Relaxed point defects in Ga2C3N6 (R-3c)

Each is one defect in a periodic cell, named by the atoms that it adds and removes. Nearby atoms may have rearranged, and its site needn't be the most stable one. Unless it was free, the lattice is the bulk crystal's, which may come from another functional.

One N vacancy (C18Ga12N35, charge +1), loosely relaxed in r2SCAN:
65
Lattice="-8.3834 -4.8401 0 -8.3834 4.8401 0 -2.7945 -1.6134 -9.2627" pbc="T T T"
Ga -16.717 -3.215 -9.241
Ga -5.619 -3.239 -9.158
Ga -11.012 -3.084 -9.121
N -12.77 -3.578 -8.356
N -4.921 -1.613 -8.188
N -10.475 -1.487 -8.188
N -12.863 0.262 -8.163
N -7.23 0.276 -8.205
N -10.02 -4.511 -8.071
N -16.094 -1.61 -8.148
N -10.049 1.368 -8.149
N -7.275 -3.488 -7.925
C -13.044 -3.359 -7.16
C -4.699 -1.506 -6.989
C -10.262 -1.415 -6.984
C -12.918 0.019 -6.966
C -7.264 0.036 -7.015
C -10.297 1.518 -6.96
C -10.107 -4.806 -6.885
C -15.887 -1.496 -6.949
C -7.554 -3.318 -6.753
N -13.339 -3.208 -5.99
N -4.513 -1.35 -5.788
N -15.702 -1.321 -5.753
N -10.083 -1.292 -5.79
N -12.91 -0.216 -5.766
N -7.228 -0.205 -5.81
N -10.588 1.601 -5.771
N -10.123 -5.085 -5.698
N -7.9 -3.203 -5.561
Ga -13.975 -1.598 -4.764
Ga -8.341 -1.426 -4.777
Ga -11.196 3.2 -4.694
Ga -11.198 0.012 -4.567
Ga -5.543 0.018 -4.626
Ga -16.797 -0.037 -4.505
N -12.269 -1.385 -3.597
N -6.157 1.634 -3.598
N -6.722 -1.327 -3.497
N -15.084 -0.25 -3.493
N -9.462 -0.343 -3.53
N -3.892 -0.292 -3.513
N -9.469 3.394 -3.545
N -11.798 1.596 -3.437
N -9.204 -3.506 -2.916
C -12.207 -1.639 -2.402
C -6.428 1.742 -2.404
C -6.721 -1.629 -2.318
C -9.226 -0.153 -2.338
C -14.857 -0.102 -2.303
C -3.723 -0.15 -2.31
C -12.067 1.722 -2.251
C -9.445 3.185 -2.34
C -9.615 -3.33 -1.833
N -12.206 -1.884 -1.204
N -8.974 -0.009 -1.157
N -6.656 1.916 -1.215
N -6.768 -1.939 -1.127
N -3.506 -0.051 -1.109
N -14.584 -0.017 -1.112
N -12.302 1.924 -1.062
N -9.48 2.987 -1.137
Ga -11.107 -3.262 -0.207
Ga -8.359 1.694 -0.105
Ga -13.992 1.579 -0.034

One Ga vacancy (C18Ga11N36, charge -3), relaxed in r2SCAN:
65
Lattice="-8.3834 -4.8401 0 -8.3834 4.8401 0 -2.7945 -1.6134 -9.2627" pbc="T T T"
Ga -5.573 -3.195 -9.251
Ga -11.168 -3.256 -9.194
Ga -8.414 1.614 -9.211
N -10.09 -4.615 -8.245
N -12.907 -3.483 -8.173
N -4.912 -1.617 -8.197
N -10.098 1.346 -8.214
N -7.297 -3.455 -8.076
N -16.146 -1.629 -8.136
N -10.57 -1.623 -8.142
N -12.898 0.247 -8.093
N -7.305 0.282 -8.134
C -10.019 -4.787 -7.004
C -13.122 -3.313 -6.982
C -15.885 -1.509 -6.951
C -4.802 -1.46 -6.966
C -10.292 1.384 -6.978
C -7.446 -3.289 -6.88
C -10.299 -1.58 -6.944
C -12.911 -0.009 -6.907
C -7.396 0.039 -6.937
N -9.907 -4.987 -5.836
N -13.382 -3.2 -5.798
N -10.089 -1.482 -5.75
N -15.647 -1.32 -5.769
N -4.676 -1.263 -5.795
N -10.538 1.4 -5.811
N -7.615 -3.186 -5.672
N -12.867 -0.282 -5.713
N -7.408 -0.181 -5.74
Ga -13.966 -1.604 -4.702
Ga -8.378 -1.613 -4.699
Ga -16.787 -0.034 -4.572
Ga -5.533 0.001 -4.593
Ga -11.211 0.067 -4.545
N -14.967 -0.202 -3.551
N -6.321 1.664 -3.588
N -8.987 -3.229 -3.512
N -12.242 -1.463 -3.533
N -6.69 -1.294 -3.533
N -9.497 -0.3 -3.505
N -3.991 0.056 -3.445
N -11.961 1.381 -3.351
N -9.169 3.458 -3.429
C -14.774 -0.077 -2.354
C -6.516 1.744 -2.386
C -9.252 -3.122 -2.326
C -12.234 -1.684 -2.333
C -6.639 -1.571 -2.344
C -9.271 -0.123 -2.316
C -3.759 0.013 -2.277
C -9.315 3.224 -2.269
C -12.093 1.596 -2.187
N -6.665 -1.846 -1.158
N -14.564 0.003 -1.152
N -6.675 1.857 -1.179
N -9.479 -2.946 -1.14
N -12.275 -1.897 -1.128
N -9.005 -0.013 -1.129
N -3.449 -0.014 -1.072
N -9.501 2.916 -1.076
N -12.263 1.884 -0.985
Ga -8.387 1.652 -0.053
Ga -5.585 -3.207 -0.039
Ga -2.807 1.54 -0.048

One Ga vacancy (C18Ga11N36, charge -2, atomic moments summing to 0.7 μB), loosely relaxed in r2SCAN:
65
Lattice="-8.3834 -4.8401 0 -8.3834 4.8401 0 -2.7945 -1.6134 -9.2627" pbc="T T T"
Ga -11.169 -3.257 -9.2
Ga -5.581 -3.213 -9.24
Ga -8.398 1.619 -9.234
N -10.099 -4.615 -8.235
N -12.907 -3.491 -8.173
N -16.144 -1.629 -8.155
N -4.914 -1.615 -8.189
N -10.098 1.367 -8.205
N -7.295 -3.464 -8.084
N -10.555 -1.617 -8.129
N -12.886 0.254 -8.102
N -7.325 0.269 -8.124
C -10.035 -4.789 -6.995
C -13.124 -3.32 -6.981
C -15.888 -1.51 -6.967
C -4.795 -1.466 -6.958
C -10.285 1.408 -6.971
C -7.457 -3.291 -6.89
C -10.302 -1.555 -6.933
C -12.903 -0.012 -6.916
C -7.391 0.033 -6.926
N -9.93 -4.992 -5.825
N -13.383 -3.205 -5.796
N -15.656 -1.323 -5.785
N -4.679 -1.279 -5.782
N -10.511 1.41 -5.796
N -7.642 -3.184 -5.685
N -10.096 -1.434 -5.735
N -12.858 -0.291 -5.726
N -7.383 -0.189 -5.726
Ga -13.975 -1.602 -4.71
Ga -8.374 -1.62 -4.682
Ga -16.789 -0.031 -4.579
Ga -5.542 0.011 -4.588
Ga -11.197 0.028 -4.544
N -14.967 -0.203 -3.556
N -6.307 1.664 -3.573
N -8.989 -3.233 -3.51
N -12.242 -1.465 -3.532
N -6.68 -1.297 -3.531
N -9.487 -0.299 -3.485
N -3.976 0.048 -3.458
N -11.96 1.37 -3.382
N -9.173 3.459 -3.434
C -14.774 -0.075 -2.359
C -6.512 1.747 -2.373
C -9.256 -3.129 -2.324
C -12.231 -1.691 -2.334
C -6.634 -1.571 -2.341
C -9.264 -0.12 -2.297
C -3.761 -0.002 -2.283
C -9.321 3.238 -2.272
C -12.089 1.596 -2.217
N -6.666 -1.842 -1.154
N -14.561 0.005 -1.156
N -6.678 1.864 -1.166
N -9.484 -2.954 -1.138
N -12.274 -1.912 -1.129
N -9.001 -0.01 -1.108
N -3.482 -0.021 -1.072
N -9.506 2.943 -1.074
N -12.261 1.886 -1.017
Ga -2.801 1.552 -0.053
Ga -8.398 1.654 -0.072
Ga -5.591 -3.198 -0.045

One C vacancy (C17Ga12N36, charge -2), relaxed in r2SCAN:
65
Lattice="-8.3834 -4.8401 0 -8.3834 4.8401 0 -2.7945 -1.6134 -9.2627" pbc="T T T"
Ga -8.352 -4.803 -9.198
Ga -8.415 1.669 -9.152
Ga -11.137 -3.163 -9.148
N -12.794 0.367 -8.335
N -12.887 -3.392 -8.179
N -7.24 -3.445 -8.241
N -4.972 -1.514 -8.173
N -10.143 1.479 -8.202
N -10.403 -1.689 -8.109
N -7.296 0.346 -8.123
N -16.113 -1.59 -8.041
N -10.04 -4.564 -7.893
C -12.852 0.001 -7.166
C -13.076 -3.306 -6.972
C -7.407 -3.217 -7.031
C -4.698 -1.47 -6.978
C -10.329 1.515 -6.991
C -10.237 -1.606 -6.922
C -7.324 0.059 -6.93
C -15.886 -1.536 -6.837
C -10.018 -4.883 -6.707
N -12.859 -0.34 -5.981
N -13.314 -3.264 -5.778
N -7.575 -3.083 -5.847
N -4.471 -1.379 -5.775
N -10.549 1.529 -5.786
N -10.079 -1.445 -5.703
N -7.287 -0.23 -5.744
N -15.691 -1.453 -5.634
N -9.97 -5.228 -5.524
Ga -13.934 -1.614 -4.759
Ga -8.366 -1.701 -4.7
Ga -11.149 -0.067 -4.662
Ga -5.576 -0.061 -4.601
Ga -11.14 3.118 -4.461
Ga -16.942 -0.368 -4.062
N -12.29 -1.391 -3.587
N -8.916 -3.285 -3.457
N -9.469 -0.335 -3.502
N -3.938 -0.279 -3.536
N -11.923 1.447 -3.544
N -6.197 1.591 -3.535
N -6.68 -1.375 -3.449
N -15.055 -0.333 -3.398
N -9.754 3.435 -2.967
C -12.25 -1.596 -2.374
C -3.732 -0.011 -2.359
C -6.439 1.754 -2.355
C -9.209 -3.12 -2.279
C -6.664 -1.641 -2.257
C -9.227 -0.12 -2.325
C -12.152 1.592 -2.349
C -14.843 -0.116 -2.213
N -9.762 2.974 -1.65
N -12.259 -1.79 -1.17
N -3.529 0.157 -1.17
N -12.366 1.834 -1.172
N -6.674 1.985 -1.172
N -9.451 -2.912 -1.099
N -6.721 -1.921 -1.063
N -8.936 0.043 -1.146
N -14.62 0.038 -1.021
Ga -8.567 1.953 -0.524
Ga -2.788 -1.535 -0.197
Ga -11.179 -3.17 -0.068

One C vacancy (C17Ga12N36, charge -1, atomic moments summing to 0.7 μB), loosely relaxed in r2SCAN:
65
Lattice="-8.3834 -4.8401 0 -8.3834 4.8401 0 -2.7945 -1.6134 -9.2627" pbc="T T T"
Ga -8.356 -4.786 -9.215
Ga -11.155 -3.156 -9.165
Ga -16.756 -3.161 -9.143
N -12.81 0.383 -8.287
N -12.884 -3.408 -8.185
N -7.254 -3.446 -8.245
N -10.514 -1.534 -8.22
N -4.964 -1.533 -8.217
N -10.099 1.468 -8.165
N -7.261 0.342 -8.125
N -16.104 -1.558 -8.012
N -10.037 -4.493 -7.832
C -12.879 0.016 -7.119
C -13.083 -3.31 -6.979
C -7.418 -3.233 -7.028
C -10.27 -1.511 -7.027
C -4.72 -1.486 -7.02
C -10.309 1.534 -6.966
C -7.308 0.051 -6.934
C -15.902 -1.513 -6.805
C -10.035 -4.865 -6.667
N -12.871 -0.331 -5.938
N -13.336 -3.264 -5.788
N -7.587 -3.121 -5.844
N -10.076 -1.429 -5.816
N -4.528 -1.385 -5.813
N -10.565 1.558 -5.765
N -7.292 -0.246 -5.748
N -15.718 -1.442 -5.596
N -10.004 -5.267 -5.491
Ga -8.378 -1.726 -4.733
Ga -13.936 -1.621 -4.736
Ga -11.164 -0.069 -4.67
Ga -5.62 -0.034 -4.586
Ga -11.293 3.133 -4.615
Ga -16.923 -0.448 -4.073
N -12.275 -1.396 -3.582
N -9.466 -0.377 -3.577
N -3.954 -0.323 -3.557
N -11.882 1.505 -3.582
N -8.943 -3.348 -3.485
N -6.191 1.59 -3.525
N -6.707 -1.374 -3.448
N -15.033 -0.348 -3.363
N -9.695 3.41 -2.787
C -12.233 -1.6 -2.371
C -9.24 -0.12 -2.398
C -3.712 -0.065 -2.382
C -12.131 1.636 -2.385
C -9.214 -3.154 -2.304
C -6.687 -1.631 -2.255
C -6.414 1.745 -2.336
C -14.82 -0.116 -2.184
N -9.625 3.041 -1.53
N -12.247 -1.798 -1.166
N -8.986 0.064 -1.22
N -3.499 0.119 -1.198
N -12.333 1.84 -1.205
N -9.442 -2.919 -1.124
N -6.734 -1.901 -1.054
N -6.621 1.968 -1.15
N -14.594 0.044 -0.991
Ga -8.446 1.828 -0.331
Ga -11.169 -3.175 -0.102
Ga -2.792 -1.55 -0.13

One interstitial N atom (C18Ga12N37, charge +1), loosely relaxed in r2SCAN:
67
Lattice="-8.3834 -4.8401 0 -8.3834 4.8401 0 -2.7945 -1.6134 -9.2627" pbc="T T T"
Ga -13.972 -4.772 -9.241
Ga -16.773 -3.164 -9.214
Ga -11.072 -3.16 -9.104
Ga -5.579 -3.156 -9.093
N -16.079 -1.551 -8.203
N -10.502 -1.516 -8.196
N -10.004 -4.536 -8.127
N -12.828 -3.422 -8.056
N -4.927 -1.534 -8.092
N -12.839 0.333 -8.109
N -7.273 0.348 -8.124
N -10.061 1.432 -8.077
N -7.262 -3.426 -7.904
C -10.064 -4.963 -6.985
C -15.799 -1.534 -7.021
C -10.246 -1.429 -7.001
C -13.018 -3.338 -6.852
C -4.684 -1.498 -6.892
C -12.893 0.014 -6.929
C -7.279 0.058 -6.944
C -10.286 1.504 -6.878
C -7.555 -3.341 -6.729
N -10.013 -5.39 -5.847
N -15.584 -1.477 -5.814
N -10.03 -1.278 -5.816
N -7.208 -0.243 -5.761
N -13.256 -3.3 -5.652
N -4.494 -1.413 -5.69
N -12.869 -0.296 -5.748
N -10.566 1.529 -5.685
N -7.921 -3.307 -5.534
Ga -8.317 -1.477 -4.77
Ga -13.905 -1.676 -4.674
Ga -16.706 -0.294 -4.713
Ga -11.191 3.134 -4.622
Ga -11.17 -0.033 -4.535
Ga -5.543 -0.041 -4.498
N -10.492 -3.402 -4.14
N -6.725 -1.407 -3.514
N -12.319 -1.306 -3.481
N -9.45 -0.422 -3.507
N -15.114 -0.311 -3.519
N -6.199 1.572 -3.453
N -9.458 3.482 -3.497
N -3.955 -0.448 -3.371
N -11.726 1.557 -3.357
C -9.979 -3.337 -3.092
C -12.239 -1.561 -2.288
C -6.664 -1.609 -2.307
C -14.876 -0.081 -2.341
C -9.225 -0.131 -2.329
C -6.437 1.729 -2.266
C -9.398 3.27 -2.287
C -3.704 -0.158 -2.214
C -11.985 1.733 -2.18
N -9.081 -2.977 -2.15
N -14.58 0.064 -1.163
N -9.02 0.068 -1.151
N -12.213 -1.806 -1.095
N -6.619 -1.773 -1.096
N -3.378 0.064 -1.056
N -6.651 1.959 -1.082
N -9.425 3.059 -1.09
N -9.377 -2.847 -0.956
N -12.225 1.988 -1.001
Ga -5.581 -3.179 -0.083
Ga -8.369 1.69 -0.047

One interstitial N atom (C18Ga12N37, charge +3), loosely relaxed in r2SCAN:
67
Lattice="-8.3834 -4.8401 0 -8.3834 4.8401 0 -2.7945 -1.6134 -9.2627" pbc="T T T"
Ga -8.175 -4.605 -9.176
Ga -16.43 -3.298 -9.173
Ga -11.094 -3.318 -9.228
Ga -13.791 1.615 -9.204
N -10.466 2.793 -9.2
N -9.941 2.014 -8.283
N -10.47 -1.616 -8.205
N -15.984 -1.535 -8.168
N -12.641 0.284 -8.226
N -9.918 -4.505 -8.11
N -12.778 -3.561 -8.133
N -7.073 -3.439 -8.077
N -4.791 -1.646 -8.092
N -7.158 0.234 -8.112
C -10.443 1.84 -7.094
C -13.058 -3.406 -6.956
C -10.322 -1.47 -7.001
C -15.826 -1.422 -6.951
C -12.821 -0.029 -7.049
C -10.124 -4.782 -6.937
C -7.415 -3.277 -6.91
C -4.687 -1.535 -6.878
C -7.302 0 -6.914
N -10.614 1.574 -5.966
N -12.932 -0.276 -5.864
N -10.249 -5.043 -5.754
N -13.402 -3.314 -5.781
N -7.825 -3.185 -5.767
N -10.191 -1.288 -5.796
N -4.586 -1.373 -5.67
N -15.693 -1.244 -5.737
N -7.37 -0.226 -5.721
Ga -13.966 -1.733 -4.829
Ga -8.553 -4.742 -4.658
Ga -8.499 -1.578 -4.723
Ga -2.949 -1.459 -4.562
Ga -11.298 -0.029 -4.579
Ga -5.694 -0.001 -4.513
N -9.2 -3.167 -3.573
N -12.475 -1.287 -3.559
N -11.83 1.646 -3.57
N -9.542 3.517 -3.613
N -6.785 -1.352 -3.491
N -9.591 -0.238 -3.545
N -6.304 1.691 -3.451
N -4.003 -0.207 -3.395
N -15.325 0.021 -3.25
C -9.318 -3.137 -2.357
C -12.317 -1.614 -2.386
C -9.318 -0.203 -2.363
C -12.062 1.696 -2.359
C -9.438 3.154 -2.448
C -6.631 -1.702 -2.334
C -3.697 -0.109 -2.216
C -6.473 1.759 -2.242
C -15.345 -0.051 -2.081
N -9.412 2.815 -1.277
N -6.591 -2.028 -1.151
N -12.189 -1.91 -1.209
N -8.969 -0.209 -1.188
N -12.214 1.803 -1.151
N -9.376 -3.081 -1.134
N -3.331 -0.063 -1.05
N -6.618 1.854 -1.015
N -15.089 -0.333 -0.83
Ga -8.408 1.359 -0.262
Ga -11.024 -3.318 -0.029

One interstitial N atom (C18Ga12N37, charge -1), loosely relaxed in r2SCAN:
67
Lattice="-8.3834 -4.8401 0 -8.3834 4.8401 0 -2.7945 -1.6134 -9.2627" pbc="T T T"
Ga -11.176 -3.207 -9.197
Ga -5.616 -3.228 -9.196
Ga -8.409 1.582 -9.188
N -12.906 -3.48 -8.186
N -10.114 1.226 -8.226
N -10.035 -4.417 -8.075
N -7.324 -3.485 -8.13
N -16.181 -1.619 -8.119
N -10.539 -1.608 -8.135
N -5.133 -1.581 -8.136
N -12.944 0.238 -8.133
N -7.303 0.258 -8.139
N -10.78 2.616 -7.919
C -13.098 -3.312 -6.991
C -4.789 -1.486 -6.968
C -10.502 1.804 -6.968
C -10.09 -4.733 -6.898
C -7.507 -3.319 -6.935
C -15.919 -1.506 -6.932
C -10.294 -1.517 -6.943
C -12.956 0.009 -6.935
C -7.336 0.005 -6.946
N -13.32 -3.208 -5.797
N -4.506 -1.319 -5.793
N -7.296 -0.246 -5.75
N -10.065 -5.045 -5.717
N -7.725 -3.216 -5.736
N -10.088 -1.366 -5.746
N -15.684 -1.328 -5.745
N -12.898 -0.227 -5.735
N -10.515 1.613 -5.692
Ga -13.95 -1.601 -4.704
Ga -8.378 -1.6 -4.698
Ga -11.141 3.197 -4.721
Ga -5.564 0.008 -4.599
Ga -11.127 0.07 -4.627
Ga -16.75 0.008 -4.544
N -3.852 -0.283 -3.563
N -6.182 1.63 -3.575
N -8.977 -3.209 -3.491
N -12.224 -1.332 -3.524
N -6.657 -1.335 -3.526
N -15.033 -0.265 -3.503
N -9.44 -0.27 -3.498
N -11.806 1.601 -3.451
N -9.446 3.513 -3.483
C -3.661 -0.109 -2.368
C -6.456 1.701 -2.38
C -9.243 -3.123 -2.303
C -12.225 -1.598 -2.332
C -6.639 -1.61 -2.334
C -14.841 -0.104 -2.305
C -9.248 -0.106 -2.306
C -12.064 1.704 -2.268
C -9.444 3.245 -2.293
N -3.44 0.003 -1.173
N -6.685 1.826 -1.195
N -9.467 -2.977 -1.11
N -12.294 -1.872 -1.138
N -6.7 -1.89 -1.147
N -14.621 -0.007 -1.109
N -9.027 -0.002 -1.106
N -12.289 1.877 -1.074
N -9.515 2.963 -1.106
Ga -11.209 -3.228 -0.09
Ga -8.402 1.606 -0.057
Ga -5.62 -3.233 -0.035

One interstitial N atom (C18Ga12N37, charge -3), loosely relaxed in r2SCAN:
67
Lattice="-8.3834 -4.8401 0 -8.3834 4.8401 0 -2.7945 -1.6134 -9.2627" pbc="T T T"
Ga -11.23 -3.239 -9.2
Ga -5.591 -0.119 -9.166
Ga -11.311 -0.017 -9.233
Ga -8.435 1.543 -9.239
Ga -13.955 1.613 -9.115
N -10.168 -4.639 -8.203
N -10.539 -1.654 -8.174
N -16.185 -1.63 -8.212
N -10.124 1.389 -8.164
N -12.941 -3.45 -8.149
N -7.423 -3.545 -8.142
N -12.905 0.318 -8.143
N -7.383 0.26 -8.099
N -5.138 -1.655 -8.045
C -10.14 -4.841 -6.995
C -7.601 -3.362 -6.952
C -13.145 -3.265 -6.958
C -10.247 -1.571 -6.985
C -15.887 -1.482 -7.035
C -10.252 1.551 -6.956
C -7.393 0.023 -6.904
C -4.839 -1.919 -6.783
C -12.955 0.532 -6.813
N -13.306 1.677 -6.225
N -15.631 -1.273 -5.861
N -4.395 -1 -5.879
N -12.576 -0.439 -5.913
N -10.037 -5.064 -5.804
N -7.801 -3.237 -5.752
N -13.41 -3.141 -5.775
N -9.991 -1.424 -5.806
N -10.406 1.659 -5.752
N -7.322 -0.222 -5.711
Ga -13.83 -1.43 -4.879
Ga -2.896 -1.575 -4.789
Ga -8.356 -1.621 -4.702
Ga -5.504 0.03 -4.656
Ga -16.768 -0.011 -4.612
Ga -11.209 0.011 -4.646
N -15.018 -0.266 -3.593
N -9.477 3.495 -3.607
N -8.981 -3.237 -3.477
N -12.254 -1.389 -3.467
N -6.645 -1.386 -3.542
N -9.491 -0.29 -3.546
N -3.842 -0.156 -3.489
N -6.256 1.547 -3.48
N -11.767 1.64 -3.513
C -6.65 -1.643 -2.351
C -14.826 -0.124 -2.394
C -9.423 3.2 -2.415
C -9.263 -3.151 -2.29
C -12.255 -1.677 -2.281
C -9.293 -0.143 -2.346
C -3.664 -0.074 -2.286
C -12.052 1.727 -2.33
C -6.506 1.651 -2.296
N -6.718 -1.905 -1.157
N -14.613 -0.029 -1.195
N -9.056 -0.05 -1.153
N -9.457 2.921 -1.235
N -9.499 -3.004 -1.101
N -12.303 -1.959 -1.088
N -3.453 -0.034 -1.085
N -6.736 1.835 -1.094
N -12.292 1.868 -1.136
Ga -13.996 1.594 -0.105

One interstitial N atom (C18Ga12N37, charge +2, atomic moments summing to 0.7 μB), loosely relaxed in r2SCAN:
67
Lattice="-8.3834 -4.8401 0 -8.3834 4.8401 0 -2.7945 -1.6134 -9.2627" pbc="T T T"
Ga -8.273 -4.733 -9.238
Ga -16.484 -3.259 -9.154
Ga -11.114 -3.292 -9.226
Ga -13.864 1.593 -9.213
N -10.495 2.832 -9.198
N -9.93 2 -8.252
N -10.498 -1.596 -8.207
N -12.693 0.284 -8.204
N -9.949 -4.483 -8.095
N -12.805 -3.557 -8.136
N -7.153 -3.49 -8.124
N -4.861 -1.655 -8.114
N -15.916 -1.569 -8.111
N -7.193 0.224 -8.131
C -10.38 1.827 -7.073
C -13.074 -3.398 -6.957
C -10.319 -1.465 -7.005
C -12.844 -0.029 -7.024
C -10.111 -4.772 -6.92
C -7.449 -3.303 -6.948
C -4.709 -1.539 -6.907
C -15.792 -1.442 -6.901
C -7.311 -0.003 -6.93
N -10.627 1.611 -5.931
N -13.402 -3.303 -5.778
N -7.806 -3.192 -5.787
N -10.167 -1.301 -5.801
N -12.932 -0.286 -5.839
N -10.193 -5.045 -5.735
N -4.568 -1.371 -5.704
N -15.677 -1.254 -5.684
N -7.359 -0.223 -5.736
Ga -13.96 -1.723 -4.778
Ga -8.469 -1.588 -4.731
Ga -8.485 -4.766 -4.62
Ga -2.888 -1.526 -4.635
Ga -11.274 -0.008 -4.612
Ga -5.664 -0.011 -4.529
N -9.136 -3.177 -3.563
N -12.417 -1.301 -3.55
N -9.572 -0.235 -3.562
N -11.831 1.637 -3.577
N -9.512 3.504 -3.597
N -6.772 -1.343 -3.514
N -3.963 -0.238 -3.448
N -6.259 1.671 -3.44
N -15.268 -0.068 -3.227
C -9.296 -3.133 -2.351
C -12.294 -1.612 -2.37
C -9.32 -0.183 -2.374
C -12.094 1.676 -2.374
C -9.465 3.148 -2.43
C -6.653 -1.661 -2.341
C -3.691 -0.124 -2.263
C -6.477 1.768 -2.24
C -15.202 -0.08 -2.053
N -9.499 2.798 -1.263
N -6.626 -1.957 -1.154
N -12.208 -1.903 -1.188
N -8.998 -0.174 -1.192
N -12.273 1.765 -1.169
N -9.404 -3.052 -1.134
N -3.366 -0.063 -1.085
N -6.662 1.909 -1.026
N -14.957 -0.124 -0.777
Ga -8.438 1.405 -0.247
Ga -2.683 1.524 -0.047

One interstitial N atom (C18Ga12N37, charge -2, atomic moments summing to 0.7 μB), loosely relaxed in r2SCAN:
67
Lattice="-8.3834 -4.8401 0 -8.3834 4.8401 0 -2.7945 -1.6134 -9.2627" pbc="T T T"
Ga -11.216 -3.264 -9.208
Ga -5.576 -0.125 -9.173
Ga -8.41 1.549 -9.239
Ga -13.959 1.59 -9.146
N -10.159 -4.648 -8.187
N -12.932 -3.474 -8.168
N -7.421 -3.549 -8.166
N -10.538 -1.662 -8.165
N -16.175 -1.643 -8.181
N -12.894 0.259 -8.163
N -10.117 1.34 -8.185
N -7.356 0.244 -8.121
N -5.113 -1.693 -8.019
C -10.152 -4.858 -6.982
C -13.107 -3.253 -6.977
C -7.645 -3.35 -6.985
C -15.881 -1.49 -7.004
C -10.262 -1.544 -6.978
C -10.28 1.529 -6.984
C -7.365 0.023 -6.921
C -13.016 0.48 -6.877
C -4.867 -1.95 -6.755
N -13.531 1.587 -6.321
N -10.064 -5.083 -5.787
N -7.889 -3.215 -5.795
N -13.32 -3.11 -5.787
N -10.027 -1.356 -5.797
N -15.629 -1.269 -5.829
N -4.431 -1.105 -5.806
N -12.655 -0.324 -5.823
N -10.474 1.657 -5.787
N -7.298 -0.206 -5.725
Ga -2.871 -1.568 -4.756
Ga -13.883 -1.481 -4.78
Ga -8.353 -1.599 -4.707
Ga -8.398 -4.829 -4.608
Ga -11.153 0.013 -4.615
Ga -5.494 0.035 -4.644
N -15.04 -0.229 -3.565
N -9.471 3.494 -3.588
N -8.987 -3.212 -3.482
N -12.237 -1.332 -3.473
N -6.648 -1.339 -3.529
N -9.448 -0.257 -3.543
N -3.835 -0.155 -3.476
N -11.751 1.637 -3.516
N -6.193 1.641 -3.54
C -14.841 -0.111 -2.365
C -6.47 1.703 -2.351
C -9.419 3.199 -2.397
C -9.263 -3.15 -2.292
C -12.23 -1.643 -2.29
C -6.65 -1.628 -2.344
C -9.259 -0.129 -2.341
C -3.652 -0.074 -2.274
C -12.038 1.718 -2.331
N -6.72 -1.921 -1.156
N -14.609 -0.041 -1.168
N -6.709 1.832 -1.152
N -9.454 2.915 -1.216
N -9.491 -3.029 -1.098
N -12.286 -1.956 -1.108
N -9.034 -0.052 -1.145
N -3.434 -0.04 -1.071
N -12.282 1.856 -1.14
Ga -13.995 1.581 -0.099
Ga -8.476 1.578 -0.016

One interstitial Ga atom (C18Ga13N36, charge +3), loosely relaxed in r2SCAN:
67
Lattice="-8.3834 -4.8401 0 -8.3834 4.8401 0 -2.7945 -1.6134 -9.2627" pbc="T T T"
Ga -13.985 -1.598 -9.236
Ga -11.135 -3.262 -9.142
Ga -5.61 -3.144 -9.118
Ga -8.446 1.6 -9.107
N -7.349 -3.488 -8.168
N -12.995 -3.132 -8.2
N -10.569 -1.558 -8.211
N -7.269 0.255 -8.212
N -10.08 -4.57 -8.067
N -15.795 -1.708 -8.125
N -4.965 -1.57 -8.095
N -13.172 0.011 -8.136
N -10.13 1.352 -8.086
C -7.553 -3.326 -6.961
C -13.137 -3.153 -6.953
C -10.31 -1.456 -7.01
C -7.315 0.002 -7.005
C -10.105 -4.822 -6.867
C -15.759 -1.535 -6.888
C -4.722 -1.469 -6.898
C -13.054 -0.081 -6.903
C -10.34 1.533 -6.893
N -13.329 -3.173 -5.767
N -7.783 -3.222 -5.768
N -10.094 -1.3 -5.818
N -7.297 -0.24 -5.81
N -10.065 -5.081 -5.675
N -15.697 -1.318 -5.701
N -4.513 -1.308 -5.709
N -12.92 -0.209 -5.705
N -10.584 1.648 -5.702
Ga -8.382 -1.601 -4.728
Ga -14.009 -1.57 -4.566
Ga -2.799 -1.558 -4.637
Ga -11.168 0.02 -4.641
Ga -5.608 0.011 -4.561
Ga -8.409 -4.789 -4.47
N -12.256 -1.338 -3.493
N -6.728 -1.306 -3.522
N -9.481 -0.229 -3.501
N -3.896 -0.234 -3.487
N -6.207 1.643 -3.506
N -9.006 -3.168 -3.441
N -15.086 -0.254 -3.386
N -11.841 1.632 -3.443
N -9.493 3.531 -3.382
C -6.687 -1.584 -2.334
C -12.124 -1.488 -2.299
C -3.686 -0.095 -2.295
C -9.418 -0.029 -2.311
C -12.036 1.586 -2.256
C -6.453 1.743 -2.314
C -9.236 -3.081 -2.247
C -14.871 -0.114 -2.19
C -9.475 3.272 -2.191
N -6.714 -1.854 -1.138
N -12.009 -1.598 -1.066
N -3.438 -0.01 -1.098
N -9.377 0.127 -1.072
N -6.659 1.906 -1.118
N -9.436 -2.937 -1.037
N -14.611 -0.027 -0.989
N -12.184 1.54 -1.013
N -9.524 3 -0.988
Ga -5.658 -3.161 -0.062
Ga -2.793 1.566 -0.08
Ga -8.338 1.66 -0.093
